Relaxed structures from a DFT study of these cases:
- tetrakis(ethylmethylamido)hafnium adsorbed on a full inhibitor layer of 3-hexyne (bound by hexyne → C6H9* + ½ H2; 2.7 per nm²) on bare Cu(111)
- the reaction Hf(NEtMe)4 → C12H31HfN4* + H* (by C-H scission; Hf(NEtMe)4 = tetrakis(ethylmethylamido)hafnium) at a full inhibitor layer of 3-hexyne (bound by hexyne → C6H9* + ½ H2; 2.7 per nm²) on bare Cu(111)
- the reaction Hf(NEtMe)4 → Hf(NEtMe)3* + NEtMe* (Hf(NEtMe)4 = tetrakis(ethylmethylamido)hafnium) at a full inhibitor layer of 3-hexyne (bound by hexyne → C6H9* + ½ H2; 2.7 per nm²) on bare Cu(111)
- tetrakis(ethylmethylamido)hafnium adsorbed on a full inhibitor layer of 3-hexyne (bound by hexyne → C6H9* + ½ H2; 2.7 per nm²), less one molecule per cell, on bare Cu(111)
- the reaction Hf(NEtMe)4 → C12H31HfN4* + H* (by C-H scission; Hf(NEtMe)4 = tetrakis(ethylmethylamido)hafnium) at a full inhibitor layer of 3-hexyne (bound by hexyne → C6H9* + ½ H2; 2.7 per nm²), less one molecule per cell, on bare Cu(111)
- the reaction Hf(NEtMe)4 → Hf(NEtMe)3* + NEtMe* (Hf(NEtMe)4 = tetrakis(ethylmethylamido)hafnium) at a full inhibitor layer of 3-hexyne (bound by hexyne → C6H9* + ½ H2; 2.7 per nm²), less one molecule per cell, on bare Cu(111)

They can include metastable forms and reference structures, such as a clean host or a free molecule. Learned potentials proposed many of the starting structures, and made any amorphous part.

A slab (C30Cu108H59HfN4), relaxed in r2SCAN+rVV10 with the first 54 atoms held:
202
Lattice="13.0813 0 0 -6.5407 11.3288 0 0 0 27.5" pbc="T T F"
Cu 2.907 0 6
Cu 7.267 0 6
Cu 11.628 0 6
Cu 0.727 1.259 6
Cu 5.087 1.259 6
Cu 9.448 1.259 6
Cu -1.454 2.518 6
Cu 2.907 2.518 6
Cu 7.267 2.518 6
Cu 0.727 3.776 6
Cu 5.087 3.776 6
Cu 9.448 3.776 6
Cu -1.454 5.035 6
Cu 2.907 5.035 6
Cu 7.267 5.035 6
Cu -3.634 6.294 6
Cu 0.727 6.294 6
Cu 5.087 6.294 6
Cu -1.454 7.553 6
Cu 2.907 7.553 6
Cu 7.267 7.553 6
Cu -3.634 8.811 6
Cu 0.727 8.811 6
Cu 5.087 8.811 6
Cu -5.814 10.07 6
Cu -1.453 10.07 6
Cu 2.907 10.07 6
Cu 1.454 0 8.055
Cu 5.814 0 8.055
Cu 10.174 0 8.055
Cu -0.727 1.259 8.055
Cu 3.634 1.259 8.055
Cu 7.994 1.259 8.055
Cu 1.454 2.518 8.055
Cu 5.814 2.518 8.055
Cu 10.174 2.518 8.055
Cu -0.727 3.776 8.055
Cu 3.634 3.776 8.055
Cu 7.994 3.776 8.055
Cu -2.907 5.035 8.055
Cu 1.454 5.035 8.055
Cu 5.814 5.035 8.055
Cu -0.727 6.294 8.055
Cu 3.634 6.294 8.055
Cu 7.994 6.294 8.055
Cu -2.907 7.553 8.055
Cu 1.454 7.553 8.055
Cu 5.814 7.553 8.055
Cu -5.087 8.811 8.055
Cu -0.727 8.811 8.055
Cu 3.634 8.811 8.055
Cu -2.907 10.07 8.055
Cu 1.454 10.07 8.055
Cu 5.814 10.07 8.055
Cu 4.343 0 10.143
Cu 2.162 1.238 10.083
Cu 10.894 1.243 10.064
Cu 6.522 1.272 10.106
Cu 0.004 2.52 10.116
Cu 4.362 2.494 10.087
Cu 8.744 2.497 10.094
Cu 2.172 3.723 10.125
Cu -2.169 3.785 10.111
Cu 6.541 3.792 10.105
Cu 4.324 5.034 10.128
Cu 8.699 5.029 10.109
Cu -2.168 6.265 10.113
Cu 2.167 6.282 10.06
Cu 6.519 6.288 10.11
Cu 0.003 7.54 10.099
Cu 4.36 7.529 10.12
Cu 8.709 7.533 10.088
Cu -2.179 8.822 10.087
Cu 2.174 8.832 10.084
Cu 6.525 8.764 10.124
Cu 4.366 10.027 10.123
Cu -4.362 10.069 10.1
Cu -0.038 10.08 10.101
Cu 2.177 11.324 10.067
Cu 6.503 11.302 10.089
Cu -0.004 5.024 10.151
Cu 7.28 0.026 12.08
Cu 0.651 1.197 12.113
Cu 11.605 2.481 12.092
Cu 7.318 2.565 12.111
Cu 5.079 3.753 12.088
Cu 9.435 3.784 12.116
Cu 2.805 5.003 12.144
Cu -3.587 6.276 12.119
Cu -1.456 7.585 12.086
Cu 2.87 7.586 12.058
Cu -3.645 8.787 12.085
Cu 0.724 8.857 12.103
Cu 7.234 10.044 12.089
Cu 9.448 1.27 12.168
Cu 2.947 2.424 12.169
Cu 7.235 5.078 12.205
Cu 4.978 6.2 12.224
Cu 0.745 6.406 12.158
Cu 7.373 7.531 12.207
Cu 5.078 8.773 12.231
Cu -1.497 10.063 12.231
Cu 2.876 10.084 12.159
Cu -3.779 11.296 12.181
Cu 5.059 11.31 12.17
Cu 5.216 1.308 12.257
Cu 0.738 3.633 12.254
Cu -1.453 5.017 12.272
H 10.163 0.003 13.106
C 4.482 0.118 13.699
C 3.609 1.183 13.652
C 1.356 5.172 13.659
C 6.507 6.38 13.706
C 0.067 4.764 13.797
C 5.61 7.393 13.78
C -1.16 4.841 14.422
C 5.074 8.516 14.377
C -1.836 10.29 14.42
H -1.737 3.924 14.517
H 3.33 5.409 14.506
H 3.993 8.562 14.483
H -0.827 9.915 14.544
H 1.99 10.121 14.468
H 9.643 1.593 14.653
H 7.654 4.852 14.706
H 2.411 2.544 14.816
C 2.288 5.383 14.846
H 1.981 7.515 14.837
H 4.815 3.335 14.858
H -1.144 6.936 14.906
H 6.917 9.509 14.871
H -3.899 9.924 14.886
C 3.247 1.856 14.968
C 6.949 5.648 14.97
H 5.477 10.52 15.048
H 0.8 11.218 15.113
H -2.683 6.123 15.216
H -2.832 8.555 15.215
C 5.869 9.507 15.181
C -1.597 6.008 15.264
C -2.908 9.644 15.251
H 8.079 1.828 15.436
H 6.075 5.156 15.413
C 1.483 10.422 15.419
H 2.207 4.543 15.539
H 8.352 7.21 15.497
C 9.156 1.769 15.622
C 4.435 2.598 15.573
C 1.977 6.694 15.561
H 2.904 1.079 15.664
H 5.251 1.902 15.792
H 0.007 2.21 15.782
H 0.925 9.549 15.757
H 9.493 2.732 16.009
C 7.589 6.596 15.981
H 0.989 6.671 16.027
H -1.32 5.878 16.321
H 2.727 6.899 16.331
H 5.837 9.268 16.253
H -2.83 9.949 16.304
H 6.847 7.267 16.414
C 2.442 10.845 16.435
H 4.161 3.117 16.497
H 1.022 0.074 16.582
N 9.496 0.712 16.574
H -1.26 2.936 16.745
C -0.271 2.443 16.821
H 8.061 6.036 16.794
H 0.619 4.409 16.944
H 2.787 10.097 17.147
H 1.739 3.099 17.314
C 0.708 3.438 17.432
C 0.753 0.373 17.604
N -0.422 1.216 17.603
H 7.628 3.207 17.584
H 1.622 0.879 18.043
H 9.896 4.928 18.21
H 5.046 9.864 18.209
H -5.97 10.797 18.186
Hf 10.776 1.169 18.262
H 0.511 3.559 18.5
C 7.589 3.441 18.649
H -1.568 4.394 18.664
H 7.675 4.522 18.762
N 10.043 2.929 18.909
C 10.458 4.314 18.925
H 6.608 3.147 19.027
H 3.8 8.958 19.056
C 4.547 9.753 19.181
H 8.474 1.629 19.377
C 8.689 2.712 19.415
N 3.961 11.016 19.599
H 10.324 4.758 19.921
H 5.305 9.397 19.893
H 1.279 10.657 20.146
H 8.636 2.984 20.482
H 2.105 9.154 20.564
C 1.968 10.196 20.857
C 3.292 10.954 20.887
H 9.655 0.648 21.233
H 3.963 10.49 21.626
H 1.498 10.202 21.843

A slab (C18Cu108H27), relaxed in r2SCAN+rVV10 with the first 54 atoms held:
153
Lattice="13.0813 0 0 -6.5407 11.3288 0 0 0 25" pbc="T T F"
Cu 2.907 0 6
Cu 7.267 0 6
Cu 11.628 0 6
Cu 0.727 1.259 6
Cu 5.087 1.259 6
Cu 9.448 1.259 6
Cu -1.454 2.518 6
Cu 2.907 2.518 6
Cu 7.267 2.518 6
Cu 0.727 3.776 6
Cu 5.087 3.776 6
Cu 9.448 3.776 6
Cu -1.454 5.035 6
Cu 2.907 5.035 6
Cu 7.267 5.035 6
Cu -3.634 6.294 6
Cu 0.727 6.294 6
Cu 5.087 6.294 6
Cu -1.454 7.553 6
Cu 2.907 7.553 6
Cu 7.267 7.553 6
Cu -3.634 8.811 6
Cu 0.727 8.811 6
Cu 5.087 8.811 6
Cu -5.814 10.07 6
Cu -1.453 10.07 6
Cu 2.907 10.07 6
Cu 1.454 0 8.056
Cu 5.814 0 8.056
Cu 10.174 0 8.056
Cu -0.727 1.259 8.056
Cu 3.634 1.259 8.056
Cu 7.994 1.259 8.056
Cu 1.454 2.518 8.056
Cu 5.814 2.518 8.056
Cu 10.174 2.518 8.056
Cu -0.727 3.776 8.056
Cu 3.634 3.776 8.056
Cu 7.994 3.776 8.056
Cu -2.907 5.035 8.056
Cu 1.454 5.035 8.056
Cu 5.814 5.035 8.056
Cu -0.727 6.294 8.056
Cu 3.634 6.294 8.056
Cu 7.994 6.294 8.056
Cu -2.907 7.553 8.056
Cu 1.454 7.553 8.056
Cu 5.814 7.553 8.056
Cu -5.087 8.811 8.056
Cu -0.727 8.811 8.056
Cu 3.634 8.811 8.056
Cu -2.907 10.07 8.056
Cu 1.454 10.07 8.056
Cu 5.814 10.07 8.056
Cu 2.166 1.238 10.086
Cu 10.888 1.244 10.075
Cu 6.528 1.266 10.108
Cu 0.001 2.516 10.108
Cu 4.363 2.499 10.083
Cu 8.734 2.513 10.08
Cu 2.176 3.727 10.123
Cu -2.17 3.784 10.11
Cu 6.54 3.788 10.108
Cu -0.003 5.024 10.142
Cu 4.321 5.036 10.134
Cu 8.699 5.028 10.115
Cu -2.168 6.27 10.113
Cu 2.164 6.28 10.073
Cu 6.516 6.288 10.11
Cu 0.003 7.539 10.11
Cu 4.357 7.53 10.126
Cu 8.708 7.534 10.089
Cu -2.174 8.826 10.094
Cu 2.166 8.816 10.076
Cu 6.524 8.765 10.117
Cu 4.363 10.029 10.12
Cu -4.358 10.07 10.102
Cu -0.032 10.084 10.111
Cu -2.19 11.323 10.143
Cu 2.178 11.324 10.078
Cu 6.517 11.299 10.068
Cu 7.315 0.031 12.106
Cu 0.658 1.182 12.101
Cu 9.446 1.264 12.137
Cu 11.594 2.456 12.096
Cu 7.316 2.571 12.112
Cu 5.068 3.772 12.09
Cu 9.435 3.783 12.119
Cu -3.592 6.279 12.119
Cu -1.457 7.583 12.096
Cu 2.862 7.579 12.072
Cu -3.634 8.788 12.088
Cu 0.725 8.852 12.113
Cu 7.243 10.045 12.076
Cu 2.882 10.082 12.124
Cu 5.052 11.309 12.12
Cu 5.218 1.323 12.216
Cu 2.944 2.417 12.163
Cu 0.735 3.611 12.214
Cu 2.801 5.006 12.173
Cu 7.229 5.085 12.208
Cu 4.968 6.224 12.233
Cu 0.734 6.394 12.177
Cu 7.364 7.543 12.201
Cu 5.062 8.808 12.233
Cu -3.757 11.283 12.192
Cu -1.458 5.008 12.254
Cu -1.462 10.063 12.262
C 3.635 1.168 13.643
C 4.54 0.144 13.7
C 0.032 4.749 13.731
C 1.344 5.099 13.663
C 6.49 6.372 13.695
C 5.689 7.458 13.766
C -1.174 4.797 14.398
C 5.185 8.597 14.362
C -1.597 10.374 14.43
H -1.717 3.866 14.54
H 4.117 8.632 14.562
H -0.535 10.219 14.605
H 7.538 4.785 14.718
H 3.211 4.97 14.745
H 2.396 7.37 14.7
H 2.452 2.577 14.765
H 7.064 9.573 14.768
C 3.252 1.855 14.946
H 4.896 3.253 14.9
C 2.166 5.234 14.939
H -1.099 6.878 14.892
H -3.588 9.754 14.947
H 5.646 10.615 14.948
C 6.914 5.649 14.97
C 6.025 9.603 15.103
H -2.655 6.106 15.239
C -1.574 5.964 15.253
H -2.347 8.553 15.317
C -2.563 9.621 15.301
H 8.473 7.088 15.392
H 6.015 5.253 15.455
C 2.105 6.659 15.48
H 2.841 1.091 15.617
C 4.448 2.539 15.599
H 1.788 4.534 15.693
H 1.095 6.921 15.796
H 5.219 1.811 15.86
C 7.662 6.578 15.92
H 6.002 9.398 16.181
H -1.268 5.805 16.296
H 2.78 6.777 16.331
H 6.999 7.341 16.325
H -2.505 9.987 16.334
H 4.153 3.076 16.504
H 8.089 6.017 16.754

A slab (C30Cu108H59HfN4), relaxed in r2SCAN+rVV10 with the first 54 atoms held:
202
Lattice="13.0813 0 0 -6.5407 11.3288 0 0 0 27.5" pbc="T T F"
Cu 2.907 0 6
Cu 7.267 0 6
Cu 11.628 0 6
Cu 0.727 1.259 6
Cu 5.087 1.259 6
Cu 9.448 1.259 6
Cu -1.454 2.518 6
Cu 2.907 2.518 6
Cu 7.267 2.518 6
Cu 0.727 3.776 6
Cu 5.087 3.776 6
Cu 9.448 3.776 6
Cu -1.454 5.035 6
Cu 2.907 5.035 6
Cu 7.267 5.035 6
Cu -3.634 6.294 6
Cu 0.727 6.294 6
Cu 5.087 6.294 6
Cu -1.454 7.553 6
Cu 2.907 7.553 6
Cu 7.267 7.553 6
Cu -3.634 8.811 6
Cu 0.727 8.811 6
Cu 5.087 8.811 6
Cu -5.814 10.07 6
Cu -1.453 10.07 6
Cu 2.907 10.07 6
Cu 1.454 0 8.055
Cu 5.814 0 8.055
Cu 10.174 0 8.055
Cu -0.727 1.259 8.055
Cu 3.634 1.259 8.055
Cu 7.994 1.259 8.055
Cu 1.454 2.518 8.055
Cu 5.814 2.518 8.055
Cu 10.174 2.518 8.055
Cu -0.727 3.776 8.055
Cu 3.634 3.776 8.055
Cu 7.994 3.776 8.055
Cu -2.907 5.035 8.055
Cu 1.454 5.035 8.055
Cu 5.814 5.035 8.055
Cu -0.727 6.294 8.055
Cu 3.634 6.294 8.055
Cu 7.994 6.294 8.055
Cu -2.907 7.553 8.055
Cu 1.454 7.553 8.055
Cu 5.814 7.553 8.055
Cu -5.087 8.811 8.055
Cu -0.727 8.811 8.055
Cu 3.634 8.811 8.055
Cu -2.907 10.07 8.055
Cu 1.454 10.07 8.055
Cu 5.814 10.07 8.055
Cu -0.006 0.009 10.101
Cu 8.703 0.004 10.083
Cu 2.164 1.23 10.116
Cu 6.534 1.256 10.087
Cu 10.91 1.256 10.067
Cu 4.363 2.469 10.085
Cu 8.72 2.512 10.077
Cu -2.175 3.769 10.082
Cu 2.139 3.767 10.089
Cu 6.529 3.793 10.088
Cu 4.337 5.032 10.09
Cu 8.703 5.029 10.087
Cu -2.172 6.275 10.08
Cu 2.151 6.282 10.078
Cu 6.521 6.286 10.083
Cu 4.356 7.538 10.115
Cu 8.708 7.545 10.072
Cu -2.161 8.82 10.108
Cu 2.143 8.825 10.097
Cu 6.515 8.77 10.127
Cu 4.373 10.033 10.11
Cu -4.366 10.076 10.097
Cu -0.017 10.075 10.144
Cu -2.219 11.313 10.144
Cu 0.027 2.513 10.191
Cu -0.019 5.029 10.16
Cu 0.024 7.548 10.166
Cu 2.927 2.538 12.037
Cu 2.836 7.553 12.034
Cu 7.212 10.01 12.048
Cu 9.489 1.302 12.089
Cu 11.615 2.496 12.112
Cu 7.283 2.569 12.089
Cu 5.08 3.718 12.071
Cu 9.414 3.77 12.104
Cu 2.881 5.01 12.081
Cu 9.444 6.281 12.07
Cu -1.485 7.544 12.09
Cu -3.652 8.801 12.073
Cu 2.908 10.102 12.079
Cu 5.058 11.318 12.106
Cu 7.384 0.117 12.172
Cu 5.107 1.21 12.193
Cu -1.551 4.989 12.183
Cu 7.245 5.053 12.17
Cu 5.024 6.185 12.163
Cu 7.351 7.518 12.176
Cu -1.572 10.059 12.238
Cu 2.846 0.01 12.279
Cu 0.686 1.25 12.276
Cu 0.714 3.807 12.311
Cu 0.726 6.309 12.292
Cu 0.682 8.839 12.297
Cu 5.004 8.803 12.29
C 5.867 0.053 13.691
C 6.512 6.586 13.727
C 0.216 10.325 13.672
C 5.371 7.319 13.771
N 1.732 0.566 13.873
C 0.933 5.214 13.976
H 3.094 5.502 14.146
H 7.095 10.16 14.07
H 2.665 2.433 14.168
C -1.591 4.957 14.223
H -1.618 7.141 14.255
H 3.466 8.057 14.253
H -3.208 6.393 14.443
C 4.535 8.189 14.418
H 4.944 2.662 14.532
C 0.689 9.343 14.521
H 10.889 2.229 14.592
H -2.272 4.165 14.566
C -0.182 4.7 14.592
H 7.551 4.916 14.621
H 1.762 9.178 14.568
C 2.187 1.631 14.744
C -2.149 6.296 14.707
H -3.655 9.511 14.691
C -5.366 10.825 14.702
H 8.868 0.908 14.757
H 6.673 2.557 14.844
C 2.232 5.223 14.777
H 11.323 0.572 14.856
C 7.031 5.83 14.936
C 5.64 0.669 15.069
H 2.451 4.208 15.125
C 5.696 2.183 15.167
H 1.329 2.083 15.287
H 4.66 0.315 15.409
C 10.866 1.442 15.358
H 7.815 6.466 15.372
C -4.334 9.965 15.422
H -6.066 11.266 15.429
H 2.905 1.297 15.502
H 5.164 4.929 15.55
H -1.194 9.04 15.508
H 4.514 10.021 15.547
C -0.141 8.778 15.632
C 4.903 9.005 15.617
C 9.41 1.127 15.684
H 2.046 7.194 15.662
H -0.064 7.693 15.703
H 6.378 0.245 15.76
H -2.056 6.398 15.794
H 5.982 9.055 15.753
C 5.981 5.506 15.989
C 2.221 6.166 15.976
H -4.824 9.159 15.977
H -3.741 10.541 16.136
H 8.923 1.976 16.172
H 5.53 2.505 16.199
H 9.312 0.256 16.336
H 5.559 6.416 16.416
N 11.681 1.859 16.487
H 3.174 6.126 16.509
H 4.468 8.555 16.519
Hf -0.422 3.628 16.606
H 9.608 4.178 16.562
H 0.201 9.188 16.591
H 1.43 5.898 16.684
H 2.765 3.367 16.813
H 6.417 4.919 16.8
H 5.675 11.247 17.159
C 11.783 0.856 17.533
C 9.879 4.672 17.503
H 9.404 5.666 17.468
N -1.757 4.829 17.556
H 2.426 1.064 17.839
C 2.49 3.226 17.861
H 10.808 0.614 17.975
H 4.053 1.736 18.048
N 1.053 3.398 18.001
H -1.712 6.889 18.043
H -0.652 1.214 18.337
C 3.001 1.86 18.318
H 3.019 4.016 18.421
C -1.338 5.922 18.413
H -0.247 5.986 18.452
H 8.221 3.793 18.599
H 9.725 2.858 18.656
C 9.31 3.868 18.667
H 2.921 1.733 19.398
C 0.636 3.354 19.395
H -1.693 5.808 19.447
H -0.436 3.551 19.48
H 9.554 4.329 19.626
H 0.823 2.378 19.861
H 1.165 4.111 19.994

A slab (C30Cu108H59HfN4), relaxed in r2SCAN+rVV10 with the first 54 atoms held:
202
Lattice="13.0813 0 0 -6.5407 11.3288 0 0 0 27.5" pbc="T T F"
Cu 2.907 0 6
Cu 7.267 0 6
Cu 11.628 0 6
Cu 0.727 1.259 6
Cu 5.087 1.259 6
Cu 9.448 1.259 6
Cu -1.454 2.518 6
Cu 2.907 2.518 6
Cu 7.267 2.518 6
Cu 0.727 3.776 6
Cu 5.087 3.776 6
Cu 9.448 3.776 6
Cu -1.454 5.035 6
Cu 2.907 5.035 6
Cu 7.267 5.035 6
Cu -3.634 6.294 6
Cu 0.727 6.294 6
Cu 5.087 6.294 6
Cu -1.454 7.553 6
Cu 2.907 7.553 6
Cu 7.267 7.553 6
Cu -3.634 8.811 6
Cu 0.727 8.811 6
Cu 5.087 8.811 6
Cu -5.814 10.07 6
Cu -1.453 10.07 6
Cu 2.907 10.07 6
Cu 1.454 0 8.055
Cu 5.814 0 8.055
Cu 10.174 0 8.055
Cu -0.727 1.259 8.055
Cu 3.634 1.259 8.055
Cu 7.994 1.259 8.055
Cu 1.454 2.518 8.055
Cu 5.814 2.518 8.055
Cu 10.174 2.518 8.055
Cu -0.727 3.776 8.055
Cu 3.634 3.776 8.055
Cu 7.994 3.776 8.055
Cu -2.907 5.035 8.055
Cu 1.454 5.035 8.055
Cu 5.814 5.035 8.055
Cu -0.727 6.294 8.055
Cu 3.634 6.294 8.055
Cu 7.994 6.294 8.055
Cu -2.907 7.553 8.055
Cu 1.454 7.553 8.055
Cu 5.814 7.553 8.055
Cu -5.087 8.811 8.055
Cu -0.727 8.811 8.055
Cu 3.634 8.811 8.055
Cu -2.907 10.07 8.055
Cu 1.454 10.07 8.055
Cu 5.814 10.07 8.055
Cu 0 -0.001 10.104
Cu 8.703 0.008 10.095
Cu 2.169 1.233 10.128
Cu 6.536 1.254 10.092
Cu 10.907 1.253 10.072
Cu 0.015 2.479 10.136
Cu 4.366 2.471 10.1
Cu 8.72 2.512 10.082
Cu 2.165 3.762 10.074
Cu 6.529 3.781 10.086
Cu 10.905 3.766 10.093
Cu -0.014 5.026 10.091
Cu 4.351 5.039 10.11
Cu 8.713 5.033 10.091
Cu -2.18 6.283 10.081
Cu 2.163 6.281 10.076
Cu 6.519 6.281 10.096
Cu 4.355 7.534 10.125
Cu 8.697 7.541 10.087
Cu -0.001 7.57 10.119
Cu -2.171 8.824 10.112
Cu 2.149 8.82 10.102
Cu 6.511 8.767 10.129
Cu 4.372 10.033 10.107
Cu -4.364 10.069 10.111
Cu -0.015 10.079 10.14
Cu -2.218 11.315 10.147
Cu 11.601 0 12.106
Cu 9.501 1.31 12.11
Cu -1.444 2.521 12.128
Cu 2.927 2.558 12.065
Cu 7.3 2.562 12.097
Cu 5.089 3.726 12.093
Cu 0.717 3.783 12.121
Cu 9.463 3.783 12.12
Cu 2.867 5.019 12.112
Cu 7.28 5.016 12.128
Cu -3.603 6.267 12.111
Cu 0.693 6.284 12.129
Cu -1.492 7.522 12.113
Cu 2.816 7.519 12.06
Cu -3.657 8.776 12.097
Cu 7.201 9.996 12.057
Cu 2.904 10.108 12.077
Cu 7.385 0.108 12.191
Cu 5.115 1.216 12.199
Cu -1.451 5.023 12.151
Cu 5.048 6.186 12.214
Cu 7.333 7.494 12.187
Cu -1.577 10.043 12.22
Cu 2.848 0.011 12.285
Cu 0.691 1.251 12.274
Cu 0.68 8.812 12.253
Cu 4.965 8.807 12.276
C 0.121 10.255 13.647
C 5.861 0.035 13.688
C 6.436 6.763 13.791
N 1.737 0.566 13.869
C 5.256 7.385 13.877
H 7.064 10.178 14.058
H 2.63 2.463 14.206
H 3.257 7.898 14.226
C 4.294 8.2 14.389
C 0.587 9.171 14.376
H 7.54 5.072 14.535
H 9.312 1.212 14.584
H 5.021 2.636 14.579
H -2.248 4.176 14.629
H 1.651 9.124 14.594
H -3.715 9.427 14.634
H 2.019 5.918 14.69
C -5.367 10.818 14.689
C 2.154 1.643 14.763
H 11.589 2.268 14.837
C 7.034 5.965 14.927
H -1.36 8.441 14.896
H 6.729 2.443 14.968
H -3.084 6.581 15.023
C 5.596 0.599 15.081
C 5.722 2.106 15.233
C -0.329 8.364 15.248
H 4.582 0.285 15.349
H 11.564 0.582 15.263
H 1.286 2.07 15.288
C -1.794 4.898 15.309
H 7.841 6.592 15.321
H -0.054 7.309 15.261
H 3.912 10.108 15.308
C -0.466 4.919 15.435
C -4.353 9.917 15.38
H -6.04 11.261 15.441
H 2.872 1.307 15.521
H 2.767 4.538 15.473
C 4.513 9.212 15.475
H 5.559 9.506 15.539
C 9.679 1.579 15.553
C 11.203 1.568 15.589
H 5.222 5.026 15.649
C 2.048 5.35 15.632
H 9.294 2.594 15.69
H 6.275 0.107 15.788
C -2.696 5.968 15.848
C 0.71 4.778 15.949
C 6.071 5.591 16.041
H -4.869 9.138 15.952
H -3.717 10.468 16.075
H 9.25 0.944 16.333
H 5.519 2.404 16.265
H -0.293 8.731 16.284
H 9.529 5.525 16.364
H 4.217 8.793 16.444
H 5.686 6.485 16.536
H -2.172 6.621 16.545
H 3.528 6.622 16.571
H 6.571 4.977 16.795
C 2.535 6.231 16.782
N 11.767 1.892 16.892
H 1.858 7.075 16.937
H 2.437 2.867 17.191
H 5.688 11.225 17.442
Hf -0.437 3.632 17.503
H 2.576 5.657 17.712
H 1.761 0.561 17.846
C 11.683 0.776 17.818
H 9.307 3.277 17.942
H 10.647 0.461 18.005
H 3.516 0.784 17.985
C 2.356 2.6 18.25
C 2.547 1.091 18.39
H 0.113 5.969 18.636
N -1.601 4.739 18.748
H -1.413 6.861 18.703
H 12.122 1.044 18.783
N 1.086 3.093 18.762
H 3.186 3.122 18.757
H 9.571 5.576 18.935
C 9.409 3.431 19.018
C -0.895 5.964 19.076
C 10.153 4.718 19.315
H 2.51 0.776 19.434
H 9.944 2.569 19.425
H 8.412 3.454 19.462
C 1.051 3.129 20.211
H -0.768 6.081 20.163
H 10.216 4.864 20.406
H 0.119 3.582 20.553
H 1.888 3.719 20.618
H 1.114 2.129 20.664
